Relaxed structures from a DFT study of interstitial H near the interface of amorphous HfO2 on amorphous In3GaZn2O8

They can include metastable forms and reference structures, such as a clean host or a free molecule. Learned potentials proposed many of the starting structures, and made any amorphous part.

A periodic cell (Ga10HHf40In30O160Zn20, charge -1), relaxed in r2SCAN:
261
Lattice="11 0 0 0 11 0 0 0 26.6804" pbc="T T T"
O 4.33 5.704 0.313
In 1.729 9.246 0.283
O 5.061 10.969 0.491
Ga 0.828 4.065 0.74
O 3.48 8.233 0.711
In 9.612 1.816 0.939
O 10.491 5.366 0.88
Zn 5.037 1.846 1.051
O 0.419 7.741 1.112
O 6.971 5.272 1.423
Zn 6.9 7.376 1.414
O 7.414 9.624 1.459
O 8.852 7.315 1.555
In 9.623 9.361 1.793
O 0.535 2.6 1.884
O 0.707 10.174 1.913
O 1.927 5.012 2.009
In 4.847 9.486 1.969
In 1.821 0.946 2.092
In 3.658 6.465 2.103
Zn 7.224 0.364 2.303
In 8.864 5.25 2.31
O 3.536 2.161 2.379
Ga 0.736 6.436 2.417
O 9.233 0.38 2.46
O 6.36 2.216 2.507
Zn 5.906 4.084 2.476
O 9.101 3.184 2.736
O 5.386 7.579 2.747
O 3.135 10.395 2.955
Zn 2.997 3.765 3.346
O 2.129 7.306 3.305
O 4.57 4.991 3.484
O 5.802 10.655 3.554
O 10.518 5.835 3.666
Zn 4.318 0.891 3.75
In 1.574 9.216 3.776
Zn 7.731 2.397 3.917
O 10.283 9.043 3.883
In 10.931 3.425 3.974
O 0.703 1.291 4.194
O 7.887 5.617 4.215
In 9.988 0.098 4.5
In 5.755 6.567 4.662
In 9.241 7.357 4.682
O 8.03 0.656 4.918
O 1.826 3.803 4.894
O 7.271 8.057 4.953
O 3.524 1.401 5.387
In 6.661 9.924 5.368
O 7.018 3.092 5.606
O 9.747 3.6 5.698
Ga 8.063 4.644 5.826
O 3.866 6.872 5.764
O 1.884 9.162 5.848
In 1.553 1.463 6.16
In 2.59 5.242 6.231
O 6.298 5.46 6.35
O 4.751 9.699 6.38
O 10.733 0.143 6.511
O 9.885 8.014 6.553
Ga 3.404 8.419 6.624
Ga 4.232 0.433 6.769
Zn 5.466 3.594 6.818
In 7.673 1.475 6.856
Zn 0.308 9.254 6.958
O 5.584 1.564 7.337
O 7.46 10.419 7.277
O 8.786 5.366 7.424
O 3.78 4.158 7.507
O 0.977 5.589 7.455
In 10.521 4.045 7.701
O 2.736 0.454 7.828
O 0.81 2.361 7.947
Ga 9.136 7.109 7.917
Zn 6.448 6.037 8.144
O 8.929 2.269 8.259
O 2.977 8.117 8.458
In 10.344 0.635 8.553
O 6.347 4.064 8.794
O 7.542 7.574 8.761
O 0.503 9.785 8.886
Zn 1.379 6.72 8.982
In 7.023 9.635 9.122
Zn 5.289 1.275 9.216
O 10.376 7.07 9.281
Zn 2.101 2.1 9.38
In 2.631 10.006 9.417
In 4.341 4.469 9.536
O 4.938 10.395 9.62
O 10.031 4.302 9.821
O 5.334 6.415 9.758
O 9.027 10.139 9.769
O 4.002 2.468 9.906
In 7.998 3.446 9.858
O 7.006 1.371 10.25
O 2.671 5.67 10.179
Ga 10.514 8.828 10.282
O 10.543 1.282 10.512
In 3.73 7.423 10.595
O 2.33 0.555 10.732
Ga 9.799 5.971 10.803
O 1.265 7.925 10.76
H 6.453 1.395 11.097
In 6.963 7.07 11.073
O 1.681 3.06 11.191
O 8 5.292 11.217
O 6.574 9.092 11.167
O 9.139 7.715 11.335
In 8.762 0.588 11.359
O 3.462 9.18 11.608
Ga 5.093 10.137 11.606
In 10.661 3.111 11.651
O 8.579 2.734 11.841
Zn 0.832 0.407 11.892
In 3.558 1.991 11.951
O 4.054 4.112 12.106
In 2.066 4.908 12.081
O 10.802 9.741 12.066
O 5.434 0.934 12.249
O 10.884 5.31 12.185
O 5.244 6.836 12.481
In 1.377 8.373 12.798
Zn 8.114 4.267 12.964
In 9.124 8.803 13.133
O 8.048 10.691 13.051
O 10.793 1.489 13.164
Ga 4.995 5.174 13.232
O 2.241 6.503 13.471
O 2.586 1.003 13.55
O 5.183 9.886 13.66
O 6.414 4.161 13.768
O 1.201 3.91 13.927
O 10.691 7.6 13.939
O 7.669 7.658 14.008
Zn 5.811 8.049 13.951
Hf 6.37 0.428 14.243
O 9.284 4.671 14.423
Hf 0.099 5.681 14.399
Zn 3.369 10.394 14.361
Zn 9.79 0.714 14.736
Hf 1.173 2.058 14.693
O 2.257 8.793 14.714
O 4.341 5.334 14.988
O 5.221 1.96 15.071
O 8.08 0.429 15.419
Hf 3.123 6.981 15.394
O 0.487 10.949 15.391
Zn 8.321 6.736 15.529
O 10.427 2.427 15.685
Hf 5.841 3.929 15.743
O 4.89 8 15.667
O 1.538 5.842 15.964
O 2.468 2.42 16.213
O 5.831 10.777 16.164
O 7.515 2.832 16.347
O 10.046 6.013 16.274
O 3.109 10.771 16.303
Hf 9.284 3.919 16.413
O 6.983 5.473 16.359
Hf 1.372 9.753 16.675
Hf 4.348 1.253 16.836
O 7.656 7.97 17.02
Hf 5.817 8.948 17.19
Hf 7.802 0.957 17.336
O 4.689 3.43 17.322
O 2.517 7.854 17.318
O 10.817 8.327 17.388
O 0.124 4.115 17.609
Hf 0.646 6.454 17.712
O 9.492 10.71 17.659
Hf 2.006 3.341 17.909
O 8.632 4.665 18.203
O 5.948 1.298 18.301
O 9.229 2.087 18.283
Hf 7.093 6.04 18.331
Hf 9.043 8.833 18.325
O 5.317 7.401 18.415
O 4.501 9.909 18.522
O 7.232 10.051 18.509
O 1.299 10.684 18.479
O 3.365 1.912 18.664
O 2.192 5.179 18.751
O 0.894 2.143 19.12
Hf 10.488 0.572 19.243
O 5.986 4.842 19.328
Hf 5.246 3.025 19.432
Hf 10.046 3.682 19.441
Hf 3.6 8.156 19.355
O 10.676 5.871 19.516
O 8.357 7.206 19.476
O 1.473 7.712 19.731
O 10.011 9.5 19.995
Hf 5.907 10.709 20.033
Hf 2.51 0.679 20.075
O 6.831 2.456 20.491
O 4.522 1.044 20.712
O 9.831 1.943 20.721
O 8.702 4.51 20.717
Hf 1.526 5.776 20.659
O 3.625 6.601 20.659
O 2.726 9.703 20.715
O 5.104 9.05 20.91
O 0.65 0.182 21.006
O 0.483 3.995 21.043
O 4.282 3.699 21.119
Hf 9.293 6.35 21.146
Hf 0.707 9.076 21.189
O 7.348 10.672 21.374
O 2.303 1.93 21.7
O 0.101 6.979 21.885
Hf 7.498 3.482 21.997
Hf 0.325 2.139 22.095
O 8.027 7.613 22.08
Hf 4.404 5.497 22.207
O 6.414 5.196 22.374
O 2.266 5.637 22.538
Hf 4.152 2.149 22.641
Hf 3.916 9.123 22.583
Hf 8.216 9.529 22.654
O 1.97 8.559 22.807
O 10.23 9.394 22.785
O 4.179 0.028 23.096
O 8.856 5.358 23.07
O 6.19 2.35 23.232
O 8.905 2.603 23.271
O 4.821 7.355 23.261
O 4.038 4.05 23.602
O 0.607 0.665 23.724
O 0.449 3.245 23.809
Hf 7.257 6.584 23.802
Hf 1.352 6.869 23.832
O 7.28 8.648 24.246
O 8.623 10.916 24.235
O 3.223 1.842 24.547
Hf 9.732 4.19 24.539
Hf 7.521 1.69 24.672
Hf 10.511 10.233 24.694
O 3.766 9.178 24.833
O 6.13 0.174 24.898
O 10.931 5.897 24.887
O 5.757 5.771 24.989
O 2.804 6.289 25.037
Hf 4.118 0.104 25.248
O 0.593 8.49 25.235
Hf 1.179 1.867 25.285
O 8.038 3.502 25.474
O 8.406 6.257 25.476
Hf 3.859 4.281 25.578
Hf 4.487 7.36 25.591
Hf 7.276 9.879 26.07
O 10.835 0.542 26.198
O 10.593 3.096 26.17
O 9.286 9.131 26.198
O 5.296 3.104 26.308
O 2.159 3.507 26.269
Zn 6.747 4.658 26.303
Hf 10.034 7.098 26.344
O 2.377 0.291 26.467
O 6.058 8.253 26.525
O 7.922 0.945 26.616

A periodic cell (Ga10HHf40In30O160Zn20, charge -1), relaxed in r2SCAN:
261
Lattice="11 0 0 0 11 0 0 0 26.6804" pbc="T T T"
O 4.33 5.703 0.314
In 1.728 9.248 0.287
O 5.061 10.971 0.493
Ga 0.829 4.067 0.741
O 3.48 8.234 0.71
In 9.611 1.819 0.942
O 10.489 5.367 0.88
Zn 5.029 1.849 1.054
O 0.42 7.742 1.114
O 6.967 5.276 1.422
Zn 6.898 7.378 1.416
O 7.413 9.624 1.46
O 8.851 7.318 1.552
In 9.619 9.364 1.796
O 0.532 2.606 1.887
O 0.702 10.176 1.914
O 1.923 5.014 2.011
In 4.841 9.488 1.97
In 1.812 0.949 2.107
In 3.654 6.466 2.101
Zn 7.22 0.369 2.297
In 8.86 5.254 2.308
O 3.53 2.161 2.382
Ga 0.732 6.438 2.42
O 9.229 0.382 2.463
O 6.356 2.219 2.505
Zn 5.905 4.087 2.477
O 9.092 3.187 2.728
O 5.381 7.582 2.746
O 3.129 10.395 2.957
Zn 2.993 3.766 3.349
O 2.126 7.309 3.305
O 4.564 4.992 3.481
O 5.797 10.658 3.55
O 10.511 5.839 3.666
Zn 4.314 0.892 3.753
In 1.565 9.217 3.776
Zn 7.729 2.397 3.918
O 10.275 9.043 3.884
In 10.92 3.43 3.97
O 0.692 1.29 4.189
O 7.874 5.623 4.207
In 9.976 0.097 4.505
In 5.743 6.571 4.661
In 9.232 7.358 4.687
O 8.02 0.661 4.92
O 1.817 3.796 4.893
O 7.261 8.059 4.958
O 3.517 1.404 5.387
In 6.65 9.928 5.365
O 6.998 3.093 5.599
O 9.727 3.608 5.68
Ga 8.043 4.646 5.816
O 3.851 6.87 5.764
O 1.876 9.166 5.846
In 1.543 1.479 6.149
In 2.569 5.241 6.234
O 6.276 5.459 6.344
O 4.74 9.709 6.387
O 10.732 0.143 6.509
O 9.872 8.028 6.555
Ga 3.397 8.423 6.616
Ga 4.225 0.446 6.779
Zn 5.448 3.595 6.815
In 7.652 1.482 6.863
Zn 0.302 9.257 6.96
O 7.451 10.424 7.269
O 5.568 1.572 7.352
O 8.768 5.384 7.402
O 0.942 5.58 7.44
O 3.754 4.146 7.505
In 10.477 4.034 7.701
O 2.721 0.475 7.828
O 0.795 2.367 7.937
Ga 9.112 7.121 7.912
Zn 6.441 6.034 8.14
O 8.948 2.297 8.213
O 2.958 8.127 8.448
In 10.326 0.635 8.546
O 6.332 4.077 8.786
O 7.515 7.585 8.756
O 0.498 9.786 8.889
Zn 1.335 6.696 8.97
In 7.014 9.659 9.118
Zn 5.344 1.29 9.255
Zn 2.106 2.108 9.341
O 10.347 7.062 9.283
In 2.618 10.026 9.4
In 4.334 4.464 9.53
O 4.904 10.395 9.645
O 9.986 4.288 9.824
O 5.304 6.426 9.751
O 9.028 10.107 9.755
O 3.993 2.458 9.908
In 7.951 3.379 9.874
O 2.647 5.65 10.145
O 7.025 1.38 10.195
Ga 10.499 8.812 10.274
O 10.473 1.276 10.511
In 3.672 7.429 10.535
O 2.296 0.557 10.737
O 1.265 7.895 10.748
Ga 9.759 5.95 10.802
In 6.94 7.071 11.05
O 1.649 3.077 11.159
O 7.961 5.283 11.214
O 6.593 9.109 11.173
In 8.642 0.596 11.302
O 9.116 7.699 11.342
H 6.101 1.317 11.47
In 10.632 3.1 11.649
O 3.441 9.157 11.629
Ga 5.075 10.084 11.596
Zn 0.757 0.392 11.833
In 3.471 2.03 11.929
O 8.568 2.732 11.892
O 4.029 4.131 12.101
In 2.036 4.929 12.057
O 10.808 9.706 12.056
O 5.462 0.973 12.195
O 10.863 5.306 12.184
O 5.261 6.848 12.491
In 1.39 8.373 12.79
Zn 8.102 4.285 12.968
In 9.128 8.81 13.124
O 8.067 10.721 13.067
O 10.844 1.488 13.165
Ga 4.98 5.187 13.23
O 2.245 6.505 13.468
O 2.66 1.048 13.582
O 5.194 9.945 13.623
O 6.394 4.16 13.76
O 1.212 3.921 13.922
O 10.697 7.602 13.938
Zn 5.809 8.078 13.939
O 7.673 7.728 14.061
Hf 6.429 0.424 14.305
O 9.273 4.698 14.429
Hf 0.102 5.688 14.398
Zn 3.376 10.404 14.371
Zn 9.812 0.723 14.712
Hf 1.196 2.07 14.692
O 2.267 8.803 14.712
O 4.35 5.345 14.997
O 5.255 1.951 15.071
Hf 3.129 6.989 15.392
O 0.511 10.966 15.398
O 8.127 0.389 15.457
Zn 8.337 6.742 15.53
O 10.434 2.441 15.67
Hf 5.857 3.933 15.738
O 4.894 8.027 15.655
O 1.546 5.851 15.963
O 2.488 2.426 16.221
O 5.851 10.766 16.166
O 7.533 2.818 16.338
O 10.059 6.016 16.283
O 3.128 10.773 16.315
Hf 9.293 3.925 16.41
O 7.006 5.464 16.359
Hf 1.384 9.759 16.679
Hf 4.362 1.259 16.84
O 7.667 7.955 17.042
Hf 5.832 8.934 17.197
O 4.714 3.425 17.32
O 2.529 7.856 17.319
Hf 7.829 0.957 17.362
O 10.83 8.33 17.392
O 0.135 4.111 17.611
Hf 0.659 6.456 17.713
O 9.515 10.706 17.681
Hf 2.016 3.34 17.917
O 8.643 4.657 18.207
O 5.962 1.293 18.302
O 9.247 2.084 18.294
Hf 7.111 6.034 18.335
Hf 9.058 8.829 18.336
O 5.322 7.389 18.41
O 4.52 9.899 18.526
O 7.248 10.05 18.511
O 1.317 10.684 18.487
O 3.382 1.912 18.668
O 2.205 5.18 18.752
O 0.91 2.141 19.128
Hf 10.507 0.568 19.259
O 5.997 4.841 19.332
Hf 5.262 3.024 19.436
Hf 10.062 3.682 19.447
Hf 3.609 8.152 19.356
O 10.688 5.87 19.518
O 8.369 7.201 19.485
O 1.485 7.712 19.733
O 10.024 9.493 20.007
Hf 5.919 10.703 20.037
Hf 2.526 0.677 20.08
O 6.847 2.456 20.492
O 4.537 1.041 20.715
O 9.848 1.942 20.73
O 8.715 4.508 20.72
Hf 1.538 5.776 20.662
O 3.636 6.599 20.66
O 2.741 9.7 20.718
O 5.119 9.046 20.915
O 0.667 0.178 21.015
O 0.497 3.996 21.047
O 4.296 3.697 21.121
Hf 9.304 6.347 21.153
Hf 0.721 9.074 21.196
O 7.364 10.671 21.372
O 2.317 1.93 21.703
O 0.113 6.978 21.889
Hf 7.51 3.483 22.001
Hf 0.34 2.14 22.102
O 8.039 7.612 22.085
Hf 4.413 5.496 22.21
O 6.422 5.195 22.376
O 2.276 5.638 22.541
Hf 4.163 2.148 22.646
Hf 3.928 9.122 22.587
Hf 8.227 9.528 22.656
O 1.982 8.558 22.811
O 10.241 9.393 22.791
O 4.186 0.028 23.098
O 8.862 5.355 23.072
O 6.199 2.35 23.233
O 8.912 2.604 23.276
O 4.831 7.352 23.264
O 4.045 4.048 23.604
O 0.615 0.666 23.729
O 0.457 3.247 23.813
Hf 7.261 6.585 23.805
Hf 1.358 6.869 23.835
O 7.285 8.649 24.246
O 8.63 10.916 24.236
Hf 9.738 4.189 24.543
O 3.231 1.844 24.551
Hf 7.527 1.69 24.676
Hf 10.516 10.235 24.699
O 3.775 9.177 24.832
O 6.135 0.175 24.901
O 10.936 5.898 24.889
O 5.761 5.769 24.991
O 2.809 6.287 25.038
O 0.598 8.49 25.237
Hf 4.122 0.103 25.251
Hf 1.186 1.866 25.292
O 8.044 3.501 25.479
O 8.409 6.258 25.476
Hf 3.862 4.28 25.579
Hf 4.491 7.358 25.593
Hf 7.279 9.878 26.07
O 10.838 0.543 26.203
O 10.598 3.095 26.172
O 9.29 9.133 26.199
O 5.299 3.104 26.31
O 2.163 3.507 26.274
Zn 6.749 4.655 26.304
Hf 10.036 7.1 26.345
O 2.378 0.288 26.464
O 6.061 8.253 26.524
O 7.925 0.944 26.619

A periodic cell (Ga10HHf40In30O160Zn20, charge +1), relaxed in r2SCAN:
261
Lattice="11 0 0 0 11 0 0 0 26.6804" pbc="T T T"
O 4.346 5.736 0.331
In 1.724 9.249 0.271
O 5.069 0.003 0.515
Ga 0.838 4.08 0.744
O 3.475 8.257 0.727
O 10.507 5.389 0.909
In 9.627 1.83 0.954
Zn 5.064 1.872 1.076
O 0.404 7.781 1.129
O 6.998 5.297 1.429
Zn 6.904 7.387 1.425
O 7.417 9.649 1.48
O 8.853 7.338 1.585
In 9.615 9.386 1.795
O 0.579 2.61 1.913
O 0.701 10.208 1.91
In 1.876 0.95 1.99
O 1.94 5.047 1.985
In 4.861 9.503 1.962
In 3.656 6.501 2.112
Zn 7.217 0.414 2.27
In 8.88 5.26 2.334
O 3.566 2.158 2.408
Ga 0.731 6.451 2.408
O 9.231 0.402 2.479
O 6.417 2.268 2.506
Zn 5.919 4.115 2.458
O 9.137 3.195 2.759
O 5.385 7.605 2.761
O 3.128 10.407 2.938
Zn 3.019 3.792 3.29
O 2.115 7.33 3.303
O 4.593 5.015 3.473
O 5.785 10.706 3.541
O 10.507 5.907 3.667
In 1.543 9.242 3.716
Zn 4.251 0.865 3.814
O 10.267 9.082 3.892
Zn 7.746 2.425 3.954
In 10.981 3.392 3.975
O 7.887 5.623 4.233
O 0.681 1.281 4.255
In 9.947 0.12 4.513
In 5.769 6.578 4.657
In 9.238 7.372 4.666
O 1.848 3.92 4.793
O 8.007 0.686 4.94
O 7.281 8.09 4.892
In 6.637 9.942 5.32
O 3.493 1.359 5.464
O 9.784 3.658 5.644
O 7.045 3.095 5.66
O 3.843 6.909 5.689
Ga 8.082 4.651 5.846
O 1.856 9.275 5.776
In 1.532 1.216 6.213
In 2.599 5.268 6.191
O 4.744 9.716 6.343
O 6.307 5.499 6.355
O 10.67 0.052 6.521
O 9.898 7.949 6.548
Ga 3.367 8.463 6.541
Zn 5.484 3.59 6.826
Ga 4.249 0.428 6.871
In 7.626 1.437 6.939
Zn 0.316 9.184 6.971
O 7.462 10.365 7.205
O 5.561 1.578 7.404
O 8.803 5.329 7.446
O 3.802 4.205 7.465
O 1.01 5.541 7.457
In 10.563 3.992 7.66
O 2.727 0.343 7.881
O 0.835 2.277 7.92
Ga 9.137 7.072 7.929
O 9.064 2.323 8.088
Zn 6.392 6.061 8.155
O 2.887 8.095 8.303
In 10.308 0.577 8.561
O 7.532 7.574 8.748
O 6.332 4.074 8.784
Zn 1.464 6.725 8.948
O 0.51 9.755 8.868
In 7.02 9.706 9.091
Zn 2.125 1.97 9.336
O 10.408 7.027 9.274
Zn 5.399 1.331 9.401
In 4.314 4.465 9.496
In 2.651 9.848 9.482
O 4.944 10.405 9.611
O 7.264 1.184 9.719
In 8.005 3.343 9.742
O 9.058 10.024 9.733
O 10.031 4.238 9.796
O 5.284 6.427 9.796
O 3.978 2.463 9.9
O 2.665 5.626 10.206
Ga 10.519 8.792 10.252
O 10.402 1.197 10.524
O 2.29 0.472 10.726
O 1.348 7.947 10.708
Ga 9.803 5.912 10.758
In 7.013 7.093 10.978
In 3.749 7.249 10.971
O 7.995 5.277 11.143
O 1.624 2.964 11.167
O 6.636 9.123 11.16
In 8.51 0.551 11.26
O 9.168 7.661 11.332
In 10.581 3.02 11.585
O 3.524 9.173 11.598
Ga 5.139 10.155 11.575
Zn 0.746 0.377 11.844
O 8.449 2.704 11.786
In 3.51 1.908 11.922
In 1.995 4.797 12.063
O 10.845 9.663 12.07
O 4.018 4.042 12.165
O 10.841 5.23 12.18
O 5.433 0.936 12.268
O 5.402 6.803 12.508
In 1.407 8.319 12.766
Zn 8.13 4.313 12.857
H 5.972 3.261 13.132
In 9.176 8.784 13.107
O 8.088 10.688 13.066
O 10.805 1.505 13.152
O 2.691 6.537 13.189
Ga 4.754 5.268 13.268
O 2.587 0.985 13.572
O 6.295 4.041 13.612
O 5.198 9.855 13.657
O 1.218 3.93 13.945
O 10.766 7.484 13.862
Zn 5.889 8.063 13.971
O 7.742 7.705 14.063
Hf 6.37 0.394 14.238
Zn 3.373 10.37 14.338
O 9.142 4.642 14.417
Hf 10.979 5.578 14.394
Zn 9.762 0.725 14.677
Hf 1.17 2.037 14.692
O 2.25 8.76 14.669
O 5.222 1.959 15.072
O 4.362 5.319 15.057
O 8.075 0.426 15.426
Hf 3.135 7.037 15.409
O 0.467 10.958 15.392
O 10.411 2.456 15.645
Zn 8.301 6.729 15.57
O 4.918 7.989 15.663
Hf 5.777 3.893 15.819
O 1.496 5.909 15.84
O 2.465 2.396 16.221
O 5.822 10.766 16.166
O 6.96 5.434 16.343
O 10.005 5.956 16.258
O 3.097 10.727 16.286
O 7.465 2.808 16.363
Hf 9.227 3.877 16.439
Hf 1.337 9.756 16.688
Hf 4.326 1.201 16.849
O 7.643 7.939 17.05
Hf 5.815 8.943 17.212
Hf 7.792 0.929 17.342
O 4.668 3.418 17.348
O 2.506 7.847 17.286
O 10.799 8.294 17.375
O 0.126 4.116 17.593
Hf 0.643 6.418 17.668
O 9.484 10.694 17.677
Hf 1.999 3.321 17.916
O 9.233 2.097 18.246
O 8.617 4.663 18.216
O 5.938 1.283 18.312
Hf 7.076 6.033 18.338
Hf 9.042 8.815 18.345
O 5.301 7.393 18.419
O 4.491 9.915 18.52
O 7.223 10.036 18.514
O 1.284 10.682 18.478
O 3.361 1.885 18.664
O 2.185 5.185 18.713
O 0.888 2.141 19.127
Hf 10.479 0.572 19.249
O 5.974 4.821 19.321
Hf 10.046 3.689 19.443
Hf 3.607 8.16 19.389
Hf 5.244 3.002 19.465
O 10.677 5.882 19.501
O 8.334 7.194 19.492
O 1.494 7.726 19.739
O 10.011 9.486 20.004
Hf 5.899 10.706 20.043
Hf 2.501 0.683 20.097
O 6.835 2.448 20.507
Hf 1.529 5.786 20.648
O 4.519 1.048 20.726
O 9.821 1.953 20.711
O 8.709 4.512 20.73
O 3.627 6.579 20.656
O 2.718 9.718 20.737
O 5.081 9.041 20.907
O 0.635 0.189 21.011
O 0.486 4 21.035
O 4.286 3.696 21.141
Hf 9.292 6.356 21.149
Hf 0.704 9.078 21.202
O 7.338 10.661 21.381
O 2.297 1.933 21.717
O 0.104 6.985 21.88
Hf 7.498 3.489 22.008
Hf 0.314 2.149 22.095
O 8.032 7.62 22.097
Hf 4.399 5.5 22.226
O 6.412 5.205 22.384
O 2.259 5.641 22.539
Hf 3.907 9.137 22.602
Hf 4.151 2.154 22.66
Hf 8.21 9.534 22.672
O 1.966 8.565 22.825
O 10.226 9.402 22.8
O 4.197 0.036 23.114
O 8.858 5.366 23.083
O 6.192 2.361 23.253
O 8.907 2.612 23.281
O 4.806 7.37 23.274
O 4.035 4.055 23.626
O 0.603 0.676 23.728
O 0.444 3.256 23.818
Hf 7.261 6.591 23.809
Hf 1.353 6.869 23.836
O 7.273 8.652 24.268
O 8.619 10.924 24.256
Hf 9.73 4.206 24.548
O 3.216 1.837 24.561
Hf 7.526 1.705 24.686
Hf 10.51 10.249 24.699
O 6.135 0.189 24.923
O 10.932 5.909 24.907
O 3.75 9.198 24.857
O 5.758 5.79 24.999
O 2.806 6.302 25.054
O 0.588 8.502 25.244
Hf 4.128 0.119 25.265
Hf 1.178 1.892 25.275
O 8.049 3.51 25.494
O 8.405 6.266 25.495
Hf 3.866 4.308 25.6
Hf 4.489 7.379 25.598
Hf 7.281 9.891 26.082
O 10.848 0.564 26.208
O 10.603 3.12 26.198
O 9.29 9.149 26.22
O 5.302 3.137 26.342
O 2.175 3.506 26.287
Zn 6.763 4.685 26.306
Hf 10.031 7.112 26.358
O 2.387 0.308 26.511
O 7.929 0.961 26.646
O 6.045 8.286 26.56
